Relaxed surfaces of TiV2C3 (C2/m)

Miller indices refer to the conventional cell with roughly a = 5.2 Å, b = 8.9 Å, c = 5.2 Å, beta = 109.4°. A slab's termination, or an adsorbate's site, needn't be the most stable one. Unless it was free, the lattice is the bulk crystal's, which may come from another functional.

A (131) slab (30 C, 10 Ti and 20 V atoms), relaxed in RPBE:
60
Lattice="6.6982 0 0 -2.6856 8.0322 0 0 0 23.2288" pbc="T T F"
C 6.648 0.019 7.305
C 4.041 1.352 7.345
C 5.356 3.98 7.333
C 0.034 6.672 7.337
Ti 2.001 0.68 7.425
C 1.326 2.717 7.352
C 2.63 5.344 7.379
Ti 4.673 6.016 7.43
V 6.008 2.018 7.548
V 1.994 7.355 7.535
V 3.318 3.35 7.552
V 0.679 4.682 7.552
C 1.976 0.668 9.502
Ti 3.993 1.327 9.545
C -0.661 1.997 9.486
V 1.334 2.599 9.541
C 3.306 3.361 9.489
C 0.687 4.697 9.457
V 2.722 5.389 9.547
C 4.669 6.044 9.495
C 1.994 7.341 9.459
Ti 5.339 4.039 9.55
V -0.101 6.747 9.559
V -2.653 8.021 9.551
C 0.011 0.008 11.585
V 2.008 0.678 11.632
C 4.001 1.362 11.647
V 6.016 2.011 11.614
C 1.332 2.661 11.582
V 3.326 3.345 11.596
C 5.323 4.015 11.644
Ti 0.659 4.688 11.609
C 2.691 5.347 11.609
V 4.673 6.028 11.614
C -0.043 6.708 11.62
Ti 1.989 7.367 11.619
C 2.028 0.662 13.74
V 3.999 1.423 13.688
C 5.995 2.026 13.743
Ti 1.34 2.696 13.684
C 3.358 3.355 13.726
V 5.302 4.034 13.678
V 2.75 5.308 13.67
C 4.677 6.011 13.734
V -0.074 6.666 13.681
Ti 4.007 8.017 13.678
C 0.655 4.715 13.77
C 1.961 7.358 13.772
V 2.015 0.673 15.677
V 6.024 2.004 15.681
V 0.654 4.7 15.694
V 1.969 7.373 15.677
Ti 3.333 3.343 15.803
Ti 4.673 6.039 15.799
C 0.018 6.711 15.849
C 6.676 0.043 15.896
C 4.008 1.306 15.876
C 1.293 2.671 15.884
C -1.314 4.004 15.924
C 2.614 5.383 15.892

A (131) slab with H added as an adsorbate (30 C, 1 H, 10 Ti and 20 V atoms), relaxed in RPBE with the first 36 atoms held:
61
Lattice="6.6982 0 0 -2.6856 8.0322 0 0 0 23.2288" pbc="T T F"
C 6.648 0.019 6.055
C 4.041 1.352 6.095
C 1.326 2.717 6.102
C 5.356 3.98 6.083
C 2.63 5.344 6.129
C 0.034 6.672 6.087
Ti 2.001 0.68 6.175
Ti 4.673 6.016 6.18
V 6.008 2.018 6.298
V 3.318 3.35 6.302
V 0.679 4.682 6.302
V 1.994 7.355 6.285
C -0.661 1.997 8.236
C 3.306 3.361 8.239
C 0.687 4.697 8.207
C 4.669 6.044 8.245
C 1.994 7.341 8.209
C 1.976 0.668 8.252
Ti 3.993 1.327 8.295
V 1.334 2.599 8.291
Ti 5.339 4.039 8.3
V 2.722 5.389 8.297
V -0.101 6.747 8.309
V -2.653 8.021 8.301
C 0.011 0.008 10.335
C 1.332 2.661 10.332
V 3.326 3.345 10.346
V 2.008 0.678 10.382
C 4.001 1.362 10.397
V 6.016 2.011 10.364
C 5.323 4.015 10.394
Ti 0.659 4.688 10.359
C 2.691 5.347 10.359
V 4.673 6.028 10.364
C -0.043 6.708 10.37
Ti 1.989 7.367 10.369
V 4 1.426 12.439
Ti 1.339 2.694 12.43
V 5.308 4.021 12.427
V 2.753 5.304 12.422
V -0.069 6.664 12.43
Ti 4.002 8.026 12.425
C 2.026 0.664 12.487
C 5.995 2.025 12.487
C 3.357 3.356 12.468
C 0.658 4.71 12.511
C 4.678 6.015 12.486
C 1.956 7.352 12.518
V 2.066 0.697 14.417
V 5.997 2.059 14.423
V 0.663 4.685 14.435
V 1.922 7.335 14.411
Ti 3.325 3.348 14.547
Ti -2.005 6.007 14.54
C 4 1.312 14.641
C 1.296 2.68 14.634
C 2.606 5.378 14.631
C 0.03 6.707 14.603
C -1.314 3.998 14.693
C -0.011 0.04 14.848
H 4.004 7.988 15.966
